Relaxed surfaces of RhAl2Fe2 (I4/mmm)

Miller indices refer to the conventional cell with roughly a = 3.0 Å, c = 14.4 Å. A slab's termination, or an adsorbate's site, needn't be the most stable one. Unless it was free, the lattice is the bulk crystal's, which may come from another functional.

A (110) slab (10 Al, 10 Fe and 5 Rh atoms, net moment 26.1 μB), relaxed in r2SCAN:
25
Lattice="4.2023 0 0 -2.1011 7.2139 0 0 0 22.7445" pbc="T T F"
Al 2.101 1.455 7.089
Fe 0 2.988 7.112
Fe 2.101 4.226 7.112
Al 0 5.759 7.089
Rh 0 0 7.271
Fe 2.101 3.019 9.24
Fe 0 4.195 9.24
Rh 2.101 0 9.312
Al 0 1.492 9.258
Al 2.101 5.722 9.258
Rh 0 0 11.372
Al 2.101 1.511 11.372
Fe 0 3.02 11.372
Fe 2.101 4.194 11.372
Al 0 5.703 11.372
Rh 2.101 0 13.432
Al 0 1.492 13.486
Fe 2.101 3.019 13.505
Fe 0 4.195 13.505
Al 2.101 5.722 13.486
Rh 0 0 15.474
Fe 0 2.988 15.632
Fe 2.101 4.226 15.632
Al 2.101 1.455 15.655
Al 0 5.759 15.655

A (105) slab (10 Al, 10 Fe and 5 Rh atoms, net moment 24.9 μB), relaxed in r2SCAN:
25
Lattice="2.9714 0 0 -1.4857 10.3549 0 0 0 22.8003" pbc="T T F"
Fe 0 8.092 7.125
Al 0 3.976 7.162
Fe 1.486 6.183 7.248
Al 1.486 10.22 7.275
Rh 1.486 1.925 7.421
Fe 0 5.883 9.139
Al 1.486 7.989 9.276
Al 0 1.822 9.418
Fe 1.486 3.985 9.354
Rh 0 10.066 9.429
Fe 0 3.69 11.254
Al 1.486 5.819 11.268
Rh 0 7.92 11.4
Fe 1.486 1.794 11.546
Al 1.486 10.02 11.533
Fe 0 1.5 13.447
Al 1.486 3.662 13.382
Rh 0 5.773 13.372
Al 1.486 7.85 13.524
Fe 0 9.957 13.661
Rh 0 3.559 15.379
Al 1.486 5.619 15.525
Al 1.486 1.508 15.638
Fe 1.486 9.656 15.553
Fe 0 7.747 15.675

A (103) slab (10 Al, 10 Fe and 5 Rh atoms, net moment 24.6 μB), relaxed in r2SCAN:
25
Lattice="2.9714 0 0 -1.4857 8.4798 0 0 0 26.3419" pbc="T T F"
Fe 0 2.625 7.213
Al 1.486 0.53 7.558
Rh 1.486 7.073 8.227
Al 0 5.006 8.519
Fe 1.486 2.906 9.016
Fe 0 1.073 9.672
Al 0 7.441 10.187
Rh 1.486 5.36 10.658
Al 0 3.326 11.101
Fe 1.486 1.259 11.557
Fe 1.486 7.934 12.228
Al 0 5.857 12.706
Rh 1.486 3.794 13.171
Al 0 1.732 13.636
Fe 0 8.135 14.114
Fe 1.486 6.329 14.785
Al 0 4.263 15.241
Rh 1.486 2.228 15.684
Al 0 0.147 16.155
Fe 0 6.515 16.67
Fe 1.486 4.683 17.326
Al 0 2.582 17.822
Rh 1.486 0.515 18.114
Al 1.486 7.059 18.784
Fe 0 4.963 19.129

A (107) slab (14 Al, 14 Fe and 7 Rh atoms, net moment 34.3 μB), relaxed in r2SCAN with the first 13 atoms held:
35
Lattice="2.9714 0 0 -1.4857 12.6571 0 0 0 25.809" pbc="T T F"
Fe 0 11.39 10.69
Al 0 0.809 11.076
Rh 1.486 2.891 11.47
Al 0 4.973 11.865
Fe 1.486 7.048 12.251
Fe 0 8.949 12.383
Al 1.486 11.024 12.769
Rh 1.486 0.449 13.164
Al 0 2.531 13.558
Fe 1.486 4.607 13.944
Fe 0 6.507 14.077
Al 1.486 8.583 14.463
Rh 0 10.665 14.857
Fe 0 1.771 7.232
Fe 1.486 3.685 7.309
Al 0 5.793 7.733
Rh 1.486 7.809 8.229
Al 0 9.859 8.412
Fe 1.486 12.041 8.741
Fe 1.486 1.235 9.019
Al 0 3.282 9.411
Rh 1.486 5.309 9.814
Al 0 7.403 10.189
Fe 1.486 9.518 10.554
Al 0 0.066 15.256
Fe 1.486 2.129 15.658
Fe 0 4.026 15.765
Al 1.486 6.136 16.104
Rh 0 8.286 16.584
Al 1.486 10.323 16.959
Fe 0 12.36 17.381
Fe 0 1.561 17.487
Al 1.486 3.646 17.917
Rh 0 5.674 18.078
Al 1.486 7.583 18.5
